Relaxed structures from a DFT study of As substituting for Si at the (211) twin boundary in C11b WSi2

They can include metastable forms and reference structures, such as a clean host or a free molecule. Learned potentials proposed many of the starting structures, and made any amorphous part.

A periodic cell (108 Si and 54 W atoms), relaxed in r2SCAN with the first 27 atoms held:
162
Lattice="9.3358 3.9674 0 -2.8725 7.9348 0 0 0 25.8618" pbc="T T T"
W 0.801 2.884 0
Si 3.208 4.11 0
Si 0.976 5.38 0
Si 8.158 5.38 0
W 2.955 6.852 0
Si -1.82 8.077 0
Si 5.362 8.077 0
Si 3.13 9.347 0
W 5.109 10.819 0
Si 2.856 1.69 1.214
Si 5.011 5.657 1.214
Si 7.165 9.625 1.214
W 5.042 3.079 1.57
W 0.015 7.047 1.57
W 7.197 7.046 1.57
Si 0.013 4.447 1.991
Si 7.195 4.447 1.991
Si 2.168 8.414 1.991
Si 0.013 4.447 23.871
Si 7.195 4.447 23.871
Si 2.168 8.414 23.871
W 5.042 3.079 24.292
W 0.015 7.047 24.292
W 7.197 7.046 24.292
Si 2.856 1.69 24.648
Si 5.011 5.657 24.648
Si 7.165 9.625 24.648
Si 0.035 1.905 2.446
Si 2.189 5.872 2.446
Si 4.344 9.84 2.446
W 2.143 3.312 2.958
W 4.298 7.279 2.958
W 6.452 11.247 2.958
Si 4.286 4.708 3.424
Si -0.741 8.676 3.424
Si 6.44 8.676 3.424
Si 4.315 2.173 3.862
Si -0.712 6.141 3.862
Si 6.47 6.141 3.862
W -0.719 3.568 4.342
W 6.463 3.568 4.342
W 1.436 7.535 4.342
Si 1.431 4.983 4.841
Si 8.612 4.983 4.841
Si 3.585 8.95 4.841
Si 1.444 2.439 5.268
Si 3.598 6.407 5.268
Si 5.753 10.374 5.268
W 3.594 3.835 5.768
W -1.433 7.803 5.768
W 5.749 7.803 5.768
Si -1.439 5.234 6.234
Si 5.742 5.234 6.234
Si 0.715 9.201 6.234
Si 5.749 2.697 6.697
Si 0.722 6.665 6.697
Si 7.903 6.665 6.697
W 0.715 4.096 7.163
W 7.897 4.096 7.163
W 2.87 8.063 7.163
Si 0.711 1.524 7.664
Si 2.866 5.492 7.664
Si 5.02 9.459 7.664
Si 2.879 2.949 8.091
Si -2.148 6.916 8.091
Si 5.033 6.916 8.091
W 5.028 4.363 8.589
W 0.001 8.331 8.589
W 7.182 8.331 8.589
Si -0.005 5.758 9.069
Si 7.176 5.758 9.069
Si 2.149 9.725 9.069
Si 0.024 3.222 9.508
Si 7.205 3.222 9.508
Si 2.178 7.19 9.508
W 0.012 0.652 9.974
W 2.166 4.619 9.974
W 4.321 8.587 9.974
Si 2.12 2.059 10.486
Si 4.274 6.027 10.486
Si 6.429 9.994 10.486
Si 4.297 3.484 10.94
Si -0.73 7.451 10.94
Si 6.451 7.451 10.94
W -0.733 4.852 11.36
W 6.448 4.852 11.36
W 1.421 8.819 11.36
Si -0.703 2.275 11.721
Si 1.451 6.242 11.721
Si 3.606 10.21 11.721
W 1.355 1.079 12.931
Si 3.333 2.551 12.931
Si 1.102 3.82 12.931
Si 8.284 3.82 12.931
W 3.51 5.047 12.931
Si -1.694 6.519 12.931
Si 5.487 6.519 12.931
Si 3.257 7.788 12.931
W 5.664 9.014 12.931
Si -0.704 2.275 14.141
Si 1.45 6.242 14.141
Si 3.605 10.21 14.141
W -0.734 4.852 14.502
W 6.447 4.852 14.502
W 1.42 8.819 14.502
Si 4.296 3.484 14.922
Si -0.731 7.451 14.922
Si 6.45 7.452 14.922
Si 2.119 2.059 15.376
Si 4.273 6.027 15.376
Si 6.428 9.994 15.376
W 0.011 0.652 15.888
W 2.165 4.619 15.888
W 4.319 8.587 15.888
Si 0.023 3.222 16.354
Si 7.204 3.222 16.354
Si 2.177 7.19 16.354
Si -0.006 5.758 16.793
Si 7.175 5.758 16.793
Si 2.148 9.725 16.793
W 5.027 4.363 17.273
W 0 8.331 17.273
W 7.181 8.331 17.273
Si 2.878 2.948 17.77
Si -2.149 6.916 17.77
Si 5.032 6.916 17.77
Si 0.711 1.524 18.198
Si 2.865 5.491 18.198
Si 5.019 9.459 18.198
W 0.715 4.096 18.699
W 7.896 4.096 18.699
W 2.869 8.063 18.699
Si 5.748 2.697 19.165
Si 0.721 6.665 19.165
Si 7.903 6.665 19.165
Si -1.44 5.234 19.627
Si 5.741 5.234 19.627
Si 0.714 9.201 19.627
W 3.594 3.835 20.093
W -1.433 7.803 20.093
W 5.748 7.803 20.093
Si 1.443 2.44 20.594
Si 3.598 6.407 20.594
Si 5.752 10.374 20.594
Si 1.431 4.983 21.021
Si 8.612 4.983 21.021
Si 3.585 8.95 21.021
W -0.719 3.568 21.52
W 6.463 3.568 21.52
W 1.436 7.535 21.52
Si 4.315 2.173 22
Si -0.712 6.141 22
Si 6.47 6.141 22
Si 4.285 4.708 22.438
Si -0.741 8.676 22.438
Si 6.44 8.676 22.438
W 2.143 3.312 22.904
W 4.298 7.279 22.904
W 6.452 11.247 22.904
Si 0.035 1.905 23.416
Si 2.189 5.872 23.416
Si 4.344 9.839 23.416

A slab (1 As, 107 Si and 54 W atoms), relaxed in r2SCAN with the first 27 atoms held:
162
Lattice="9.3358 3.9674 0 -2.8725 7.9348 0 0 0 38.05" pbc="T T F"
Si 0.029 4.459 16.328
Si 7.211 4.459 16.328
Si 2.183 8.426 16.328
W 5.057 3.091 16.752
W 0.03 7.058 16.752
W 7.212 7.058 16.752
Si 2.868 1.698 17.099
Si 5.023 5.665 17.099
Si 7.177 9.633 17.099
W 0.805 2.892 18.322
Si 3.208 4.113 18.301
Si 0.98 5.388 18.327
Si 8.161 5.387 18.327
W 2.959 6.859 18.322
Si -1.819 8.081 18.301
Si 5.363 8.081 18.301
Si 3.134 9.355 18.327
W 5.113 10.826 18.322
Si 2.838 1.694 19.545
Si 4.993 5.662 19.545
Si 7.147 9.629 19.545
W 5.024 3.082 19.888
W -0.003 7.05 19.888
W 7.179 7.05 19.888
Si 0.002 4.45 20.311
Si 7.183 4.449 20.311
Si 2.156 8.417 20.311
Si 1.235 6.332 6.494
Si 8.417 6.332 6.494
Si 3.39 10.3 6.494
W -0.725 4.819 7.057
W 6.457 4.819 7.057
W 1.43 8.787 7.057
Si 4.274 3.494 7.413
Si -0.753 7.462 7.413
Si 6.428 7.462 7.413
Si 2.178 2.005 7.845
Si 4.332 5.973 7.845
Si 6.487 9.94 7.845
W 0.004 0.66 8.36
W 2.159 4.627 8.36
W 4.313 8.595 8.36
Si 0.028 3.202 8.729
Si 7.21 3.202 8.729
Si 2.183 7.17 8.729
Si 0.005 5.776 9.274
Si 7.186 5.776 9.274
Si 2.159 9.743 9.274
W 5.041 4.364 9.784
W 0.014 8.332 9.784
W 7.196 8.332 9.784
Si 2.884 2.96 10.198
Si -2.143 6.927 10.198
Si 5.039 6.927 10.198
Si 0.731 1.537 10.644
Si 2.886 5.504 10.644
Si 5.04 9.472 10.644
W 0.737 4.106 11.154
W 7.919 4.106 11.154
W 2.892 8.074 11.154
Si 5.769 2.704 11.621
Si 0.742 6.672 11.621
Si 7.923 6.672 11.621
Si -1.42 5.253 12.089
Si 5.761 5.253 12.089
Si 0.734 9.22 12.089
W 3.609 3.849 12.566
W -1.418 7.816 12.566
W 5.763 7.816 12.566
Si 1.462 2.45 13.046
Si 3.616 6.418 13.047
Si 5.771 10.385 13.047
Si 1.448 4.995 13.47
Si 8.629 4.995 13.47
Si 3.602 8.962 13.471
W -0.699 3.582 13.981
W 6.483 3.582 13.981
W 1.456 7.549 13.981
Si 4.332 2.186 14.457
Si -0.694 6.153 14.457
Si 6.487 6.153 14.457
Si 4.301 4.723 14.888
Si -0.726 8.69 14.888
Si 6.455 8.69 14.888
W 2.158 3.325 15.371
W 4.313 7.293 15.371
W 6.467 11.26 15.371
Si 0.05 1.916 15.87
Si 2.204 5.884 15.87
Si 4.358 9.851 15.87
Si 0.023 1.909 20.77
Si 2.177 5.877 20.77
Si 4.332 9.844 20.77
W 2.13 3.317 21.281
W 4.284 7.284 21.281
W 6.438 11.251 21.281
Si 4.271 4.712 21.75
Si -0.756 8.68 21.751
Si 6.426 8.68 21.75
Si 4.303 2.175 22.184
Si -0.724 6.143 22.184
Si 6.457 6.143 22.184
W -0.732 3.571 22.658
W 6.449 3.571 22.658
W 1.422 7.538 22.658
Si 1.415 4.988 23.167
Si 8.597 4.988 23.167
Si 3.57 8.955 23.167
Si 1.431 2.443 23.589
Si 3.585 6.411 23.59
Si 5.74 10.378 23.59
W 3.581 3.84 24.089
W -1.447 7.808 24.088
W 5.735 7.808 24.088
Si -1.452 5.238 24.562
Si 5.731 5.238 24.559
Si 0.703 9.206 24.563
Si 5.731 2.698 25.029
Si 0.704 6.665 25.027
Si 7.885 6.666 25.028
W 0.703 4.1 25.48
W 7.882 4.098 25.478
W 2.855 8.065 25.479
Si 0.704 1.535 25.96
Si 2.862 5.501 25.96
Si 5.015 9.469 25.962
Si 2.862 2.953 26.436
Si -2.163 6.92 26.434
Si 5.017 6.919 26.432
W 5.015 4.354 26.901
W -0.012 8.322 26.902
W 7.168 8.322 26.902
Si -0.021 5.752 27.411
Si 7.159 5.753 27.41
Si 2.133 9.716 27.412
Si -0.023 3.212 27.86
Si 7.16 3.209 27.857
Si 2.129 7.173 27.857
W -0.024 0.646 28.264
W 2.134 4.612 28.277
W 4.287 8.577 28.268
Si 2.119 2.049 28.776
Si 4.285 6.029 28.783
Si 6.434 9.992 28.783
Si 4.304 3.453 29.302
Si -0.724 7.423 29.322
Si 6.461 7.422 29.323
W -0.746 4.886 29.694
W 6.44 4.878 29.694
W 1.41 8.856 29.695
Si -0.727 2.254 30.21
Si 1.427 6.232 30.225
Si 3.588 10.192 30.202
Si 1.369 3.743 30.619
Si 8.548 3.74 30.636
Si 3.513 7.698 30.637
W 1.393 1.104 30.991
W 3.553 5.064 30.983
W 5.697 9.036 30.999
Si -1.682 6.586 31.564
Si 5.511 6.578 31.553
As 3.34 2.558 31.767

A slab (1 As, 107 Si and 54 W atoms), relaxed in r2SCAN with the first 27 atoms held:
162
Lattice="9.3358 3.9674 0 -2.8725 7.9348 0 0 0 38.05" pbc="T T F"
Si 0.029 4.459 16.328
Si 7.211 4.459 16.328
Si 2.183 8.426 16.328
W 5.057 3.091 16.752
W 0.03 7.058 16.752
W 7.212 7.058 16.752
Si 2.868 1.698 17.099
Si 5.023 5.665 17.099
Si 7.177 9.633 17.099
W 0.805 2.892 18.322
Si 3.208 4.113 18.301
Si 0.98 5.388 18.327
Si 8.161 5.387 18.327
W 2.959 6.859 18.322
Si -1.819 8.081 18.301
Si 5.363 8.081 18.301
Si 3.134 9.355 18.327
W 5.113 10.826 18.322
Si 2.838 1.694 19.545
Si 4.993 5.662 19.545
Si 7.147 9.629 19.545
W 5.024 3.082 19.888
W -0.003 7.05 19.888
W 7.179 7.05 19.888
Si 0.002 4.45 20.311
Si 7.183 4.449 20.311
Si 2.156 8.417 20.311
Si 1.235 6.332 6.494
Si 8.416 6.332 6.494
Si 3.389 10.299 6.494
W -0.726 4.819 7.057
W 6.456 4.819 7.057
W 1.429 8.786 7.057
Si 4.273 3.494 7.413
Si -0.754 7.461 7.413
Si 6.428 7.461 7.413
Si 2.177 2.005 7.845
Si 4.332 5.972 7.845
Si 6.486 9.94 7.845
W 0.003 0.659 8.36
W 2.158 4.627 8.36
W 4.312 8.594 8.36
Si 0.028 3.202 8.729
Si 7.209 3.202 8.73
Si 2.182 7.169 8.729
Si 0.004 5.775 9.274
Si 7.185 5.775 9.274
Si 2.158 9.743 9.274
W 5.041 4.364 9.784
W 0.014 8.331 9.784
W 7.195 8.331 9.784
Si 2.884 2.96 10.198
Si -2.143 6.927 10.198
Si 5.038 6.927 10.198
Si 0.731 1.537 10.644
Si 2.885 5.504 10.644
Si 5.04 9.472 10.644
W 0.737 4.106 11.154
W 7.918 4.106 11.154
W 2.891 8.073 11.154
Si 5.768 2.704 11.621
Si 0.741 6.671 11.621
Si 7.923 6.671 11.621
Si -1.421 5.253 12.089
Si 5.76 5.253 12.089
Si 0.733 9.22 12.089
W 3.608 3.848 12.567
W -1.419 7.816 12.567
W 5.762 7.816 12.567
Si 1.462 2.45 13.046
Si 3.616 6.417 13.047
Si 5.771 10.385 13.047
Si 1.448 4.995 13.47
Si 8.629 4.995 13.47
Si 3.602 8.962 13.471
W -0.699 3.581 13.981
W 6.482 3.582 13.981
W 1.455 7.549 13.981
Si 4.332 2.186 14.457
Si -0.695 6.153 14.457
Si 6.487 6.153 14.457
Si 4.301 4.723 14.888
Si -0.726 8.69 14.888
Si 6.455 8.69 14.888
W 2.158 3.325 15.372
W 4.312 7.293 15.372
W 6.467 11.26 15.372
Si 0.05 1.916 15.87
Si 2.204 5.883 15.87
Si 4.358 9.851 15.87
Si 0.023 1.91 20.769
Si 2.177 5.877 20.769
Si 4.331 9.844 20.769
W 2.13 3.317 21.282
W 4.284 7.284 21.283
W 6.439 11.252 21.282
Si 4.27 4.712 21.75
Si -0.756 8.68 21.75
Si 6.425 8.679 21.75
Si 4.302 2.176 22.184
Si -0.725 6.143 22.183
Si 6.456 6.143 22.184
W -0.733 3.572 22.66
W 6.447 3.572 22.658
W 1.421 7.538 22.659
Si 1.414 4.988 23.167
Si 8.595 4.989 23.166
Si 3.569 8.956 23.166
Si 1.43 2.444 23.588
Si 3.584 6.411 23.59
Si 5.739 10.379 23.588
W 3.578 3.841 24.091
W -1.446 7.809 24.091
W 5.734 7.809 24.09
Si -1.452 5.237 24.56
Si 5.728 5.239 24.562
Si 0.704 9.207 24.559
Si 5.729 2.7 25.028
Si 0.704 6.665 25.026
Si 7.885 6.667 25.027
W 0.703 4.099 25.483
W 7.88 4.101 25.478
W 2.853 8.068 25.48
Si 0.702 1.536 25.958
Si 2.858 5.5 25.964
Si 5.013 9.471 25.957
Si 2.86 2.955 26.435
Si -2.168 6.919 26.427
Si 5.015 6.92 26.434
W 5.006 4.355 26.903
W -0.013 8.322 26.907
W 7.169 8.322 26.904
Si -0.018 5.748 27.409
Si 7.15 5.752 27.405
Si 2.133 9.723 27.411
Si 2.142 7.184 27.844
Si -0.026 3.211 27.862
Si 7.156 3.211 27.855
W -0.024 0.647 28.262
W 2.127 4.623 28.293
W 4.289 8.584 28.263
Si 2.13 2.054 28.769
Si 4.279 6.025 28.785
Si 6.424 9.985 28.775
Si 4.308 3.448 29.333
Si -0.8 7.431 29.258
Si 6.456 7.411 29.324
W -0.749 4.876 29.693
W 6.436 4.877 29.687
W 1.413 8.845 29.7
Si -0.736 2.24 30.218
Si 3.588 10.2 30.211
As 1.372 6.237 30.374
Si 1.371 3.641 30.617
Si 8.545 3.737 30.64
Si 3.578 7.752 30.639
W 1.406 1.082 30.986
W 3.542 5.063 31
W 5.724 9.035 30.997
Si 3.368 2.6 31.583
Si -1.699 6.586 31.595
Si 5.511 6.564 31.579

A slab (1 As, 107 Si and 54 W atoms), relaxed in r2SCAN with the first 27 atoms held:
162
Lattice="9.3358 3.9674 0 -2.8725 7.9348 0 0 0 38.05" pbc="T T F"
Si 0.029 4.459 16.328
Si 7.211 4.459 16.328
Si 2.183 8.426 16.328
W 5.057 3.091 16.752
W 0.03 7.058 16.752
W 7.212 7.058 16.752
Si 2.868 1.698 17.099
Si 5.023 5.665 17.099
Si 7.177 9.633 17.099
W 0.805 2.892 18.322
Si 3.208 4.113 18.301
Si 0.98 5.388 18.327
Si 8.161 5.387 18.327
W 2.959 6.859 18.322
Si -1.819 8.081 18.301
Si 5.363 8.081 18.301
Si 3.134 9.355 18.327
W 5.113 10.826 18.322
Si 2.838 1.694 19.545
Si 4.993 5.662 19.545
Si 7.147 9.629 19.545
W 5.024 3.082 19.888
W -0.003 7.05 19.888
W 7.179 7.05 19.888
Si 0.002 4.45 20.311
Si 7.183 4.449 20.311
Si 2.156 8.417 20.311
Si 1.235 6.332 6.494
Si 8.416 6.332 6.494
Si 3.389 10.299 6.494
W -0.725 4.819 7.057
W 6.456 4.819 7.057
W 1.429 8.786 7.057
Si 4.274 3.494 7.413
Si -0.753 7.461 7.413
Si 6.428 7.461 7.413
Si 2.178 2.005 7.845
Si 4.332 5.972 7.845
Si 6.487 9.94 7.845
W 0.004 0.659 8.36
W 2.158 4.627 8.36
W 4.313 8.594 8.36
Si 0.028 3.202 8.729
Si 7.209 3.202 8.729
Si 2.182 7.17 8.729
Si 0.004 5.775 9.274
Si 7.186 5.775 9.274
Si 2.159 9.743 9.274
W 5.041 4.364 9.784
W 0.014 8.331 9.784
W 7.196 8.331 9.784
Si 2.884 2.96 10.198
Si -2.143 6.927 10.198
Si 5.038 6.927 10.198
Si 0.731 1.537 10.644
Si 2.885 5.504 10.644
Si 5.04 9.471 10.644
W 0.737 4.106 11.154
W 7.918 4.106 11.154
W 2.891 8.073 11.154
Si 5.769 2.704 11.621
Si 0.742 6.671 11.621
Si 7.923 6.671 11.621
Si -1.421 5.253 12.089
Si 5.761 5.253 12.089
Si 0.734 9.22 12.089
W 3.608 3.848 12.567
W -1.419 7.816 12.566
W 5.763 7.816 12.567
Si 1.462 2.45 13.046
Si 3.616 6.417 13.047
Si 5.771 10.385 13.047
Si 1.448 4.995 13.47
Si 8.629 4.995 13.47
Si 3.602 8.962 13.47
W -0.699 3.582 13.981
W 6.483 3.582 13.981
W 1.456 7.549 13.981
Si 4.332 2.186 14.457
Si -0.695 6.153 14.457
Si 6.487 6.153 14.457
Si 4.301 4.723 14.888
Si -0.726 8.69 14.888
Si 6.455 8.69 14.888
W 2.158 3.325 15.371
W 4.313 7.293 15.372
W 6.467 11.26 15.372
Si 0.05 1.916 15.87
Si 2.204 5.883 15.87
Si 4.358 9.851 15.87
Si 0.023 1.909 20.768
Si 2.177 5.877 20.769
Si 4.331 9.844 20.77
W 2.129 3.317 21.281
W 4.284 7.284 21.282
W 6.439 11.252 21.282
Si 4.271 4.713 21.75
Si -0.756 8.68 21.75
Si 6.425 8.68 21.75
Si 4.302 2.176 22.184
Si -0.724 6.143 22.183
Si 6.456 6.143 22.183
W -0.733 3.571 22.657
W 6.448 3.571 22.659
W 1.422 7.539 22.66
Si 1.415 4.989 23.166
Si 8.597 4.989 23.164
Si 3.569 8.956 23.166
Si 1.431 2.444 23.588
Si 3.585 6.411 23.591
Si 5.74 10.378 23.589
W 3.58 3.841 24.089
W -1.446 7.809 24.09
W 5.733 7.809 24.09
Si -1.452 5.239 24.558
Si 5.728 5.239 24.563
Si 0.704 9.206 24.563
Si 5.73 2.698 25.026
Si 0.704 6.667 25.029
Si 7.885 6.667 25.025
W 0.7 4.1 25.478
W 7.882 4.099 25.476
W 2.857 8.068 25.484
Si 0.705 1.536 25.959
Si 2.857 5.504 25.963
Si 5.012 9.469 25.965
Si 2.862 2.953 26.43
Si -2.164 6.921 26.431
Si 5.015 6.923 26.434
W 5.013 4.354 26.902
W -0.011 8.323 26.909
W 7.164 8.323 26.897
Si -0.025 5.751 27.407
Si 7.161 5.757 27.4
Si 2.133 9.72 27.419
Si 7.166 3.212 27.834
Si -0.021 3.208 27.851
Si 2.134 7.18 27.866
W -0.019 0.647 28.265
W 2.132 4.61 28.265
W 4.282 8.577 28.294
Si 2.126 2.06 28.785
Si 4.274 6.014 28.773
Si 6.436 9.995 28.785
Si 4.297 3.462 29.328
Si -0.73 7.421 29.314
Si 6.452 7.426 29.306
W -0.756 4.87 29.684
W 6.444 4.888 29.677
W 1.41 8.853 29.7
Si 3.612 10.271 30.146
Si -0.729 2.261 30.211
Si 1.375 6.178 30.193
Si 1.357 3.725 30.641
Si 8.564 3.751 30.637
As 3.482 7.754 30.868
W 1.399 1.102 30.999
W 3.531 5.082 31
W 5.712 9.038 30.993
Si 3.35 2.632 31.562
Si 5.644 6.507 31.552
Si -1.663 6.575 31.563

A slab (108 Si and 54 W atoms), relaxed in r2SCAN with the first 27 atoms held:
162
Lattice="9.3358 3.9674 0 -2.8725 7.9348 0 0 0 38.05" pbc="T T F"
Si 0.029 4.459 16.328
Si 7.211 4.459 16.328
Si 2.183 8.426 16.328
W 5.057 3.091 16.752
W 0.03 7.058 16.752
W 7.212 7.058 16.752
Si 2.868 1.698 17.099
Si 5.023 5.665 17.099
Si 7.177 9.633 17.099
W 0.805 2.892 18.322
Si 3.208 4.113 18.301
Si 0.98 5.388 18.327
Si 8.161 5.387 18.327
W 2.959 6.859 18.322
Si -1.819 8.081 18.301
Si 5.363 8.081 18.301
Si 3.134 9.355 18.327
W 5.113 10.826 18.322
Si 2.838 1.694 19.545
Si 4.993 5.662 19.545
Si 7.147 9.629 19.545
W 5.024 3.082 19.888
W -0.003 7.05 19.888
W 7.179 7.05 19.888
Si 0.002 4.45 20.311
Si 7.183 4.449 20.311
Si 2.156 8.417 20.311
Si 1.235 6.333 6.494
Si 8.416 6.333 6.494
Si 3.39 10.3 6.494
W -0.725 4.82 7.057
W 6.457 4.82 7.057
W 1.43 8.787 7.057
Si 4.274 3.495 7.413
Si -0.753 7.462 7.413
Si 6.428 7.462 7.413
Si 2.178 2.006 7.845
Si 4.332 5.973 7.845
Si 6.487 9.94 7.845
W 0.004 0.66 8.36
W 2.158 4.628 8.36
W 4.313 8.595 8.36
Si 0.028 3.203 8.729
Si 7.209 3.203 8.729
Si 2.182 7.17 8.729
Si 0.005 5.776 9.274
Si 7.186 5.776 9.274
Si 2.159 9.743 9.274
W 5.041 4.365 9.784
W 0.014 8.332 9.784
W 7.196 8.332 9.784
Si 2.884 2.96 10.198
Si -2.143 6.928 10.198
Si 5.039 6.928 10.198
Si 0.731 1.537 10.644
Si 2.886 5.505 10.644
Si 5.04 9.472 10.644
W 0.737 4.107 11.154
W 7.919 4.107 11.154
W 2.892 8.074 11.154
Si 5.769 2.704 11.621
Si 0.742 6.672 11.621
Si 7.923 6.672 11.621
Si -1.421 5.253 12.089
Si 5.761 5.253 12.089
Si 0.734 9.221 12.089
W 3.608 3.849 12.566
W -1.419 7.816 12.566
W 5.763 7.816 12.566
Si 1.462 2.45 13.047
Si 3.617 6.418 13.047
Si 5.771 10.385 13.047
Si 1.448 4.995 13.471
Si 8.629 4.995 13.471
Si 3.602 8.963 13.471
W -0.699 3.582 13.981
W 6.483 3.582 13.981
W 1.456 7.549 13.981
Si 4.332 2.186 14.457
Si -0.694 6.153 14.457
Si 6.487 6.153 14.457
Si 4.301 4.723 14.888
Si -0.726 8.69 14.888
Si 6.455 8.69 14.889
W 2.158 3.326 15.371
W 4.313 7.293 15.372
W 6.467 11.26 15.372
Si 0.05 1.916 15.87
Si 2.204 5.884 15.87
Si 4.358 9.851 15.87
Si 0.023 1.91 20.77
Si 2.177 5.877 20.77
Si 4.331 9.845 20.77
W 2.13 3.317 21.281
W 4.284 7.285 21.281
W 6.438 11.252 21.28
Si 4.271 4.713 21.75
Si -0.756 8.681 21.75
Si 6.425 8.681 21.75
Si 4.302 2.176 22.184
Si -0.725 6.144 22.184
Si 6.457 6.144 22.184
W -0.733 3.572 22.658
W 6.449 3.572 22.658
W 1.422 7.54 22.658
Si 1.415 4.99 23.167
Si 8.596 4.99 23.167
Si 3.569 8.957 23.167
Si 1.431 2.445 23.589
Si 3.585 6.412 23.589
Si 5.74 10.38 23.589
W 3.58 3.843 24.088
W -1.447 7.81 24.088
W 5.734 7.81 24.088
Si -1.451 5.241 24.561
Si 5.73 5.241 24.561
Si 0.703 9.208 24.562
Si 5.731 2.701 25.029
Si 0.704 6.668 25.028
Si 7.885 6.668 25.028
W 0.701 4.102 25.479
W 7.882 4.102 25.479
W 2.855 8.069 25.479
Si 0.706 1.538 25.962
Si 2.86 5.505 25.962
Si 5.014 9.472 25.962
Si 2.862 2.955 26.434
Si -2.165 6.922 26.434
Si 5.016 6.922 26.434
W 5.015 4.358 26.901
W -0.012 8.325 26.901
W 7.169 8.325 26.901
Si -0.021 5.756 27.41
Si 7.16 5.756 27.41
Si 2.133 9.723 27.41
Si -0.021 3.213 27.859
Si 7.16 3.213 27.859
Si 2.133 7.181 27.859
W -0.02 0.65 28.268
W 2.134 4.617 28.268
W 4.289 8.584 28.269
Si 2.125 2.061 28.782
Si 4.279 6.028 28.782
Si 6.434 9.996 28.782
Si 4.304 3.456 29.323
Si -0.723 7.423 29.323
Si 6.458 7.423 29.322
W -0.748 4.881 29.694
W 6.434 4.881 29.694
W 1.407 8.848 29.694
Si -0.729 2.258 30.21
Si 1.426 6.225 30.21
Si 3.58 10.192 30.21
Si 1.367 3.747 30.641
Si 8.549 3.746 30.64
Si 3.522 7.714 30.641
W 1.395 1.104 30.997
W 3.549 5.072 30.997
W 5.704 9.039 30.997
Si 3.355 2.618 31.561
Si -1.671 6.584 31.56
Si 5.511 6.584 31.56
